Relaxed structures from a DFT study of a free-standing (001) film of 2 cation layers cut from monoclinic (P21/c) HfO2; in-plane lattice relaxed, with areas as cut, bare

They can include metastable forms, forms that only their symmetry keeps from distorting, and reference structures, such as a clean host or a free molecule. Many lattices were held, and may come from another functional. Learned potentials proposed many of the starting structures, and made any amorphous part.

A film (4 Hf and 8 O atoms), relaxed in r2SCAN+rVV10 with the lattice free:
12
Lattice="5.0617 -0.463 0 -0.4718 5.0603 0 0 0 18.5" pbc="T T F"
O 3.636 0.996 6.979
O 0.87 3.758 6.979
Hf 2.489 -0.153 8.056
Hf 4.784 2.145 8.056
O 1.105 1.227 8.773
O 3.401 3.526 8.773
O 3.636 0.996 9.727
O 0.87 3.758 9.727
Hf 5.02 -0.385 10.444
Hf 2.253 2.377 10.444
O 1.106 1.227 11.521
O 3.401 3.526 11.521
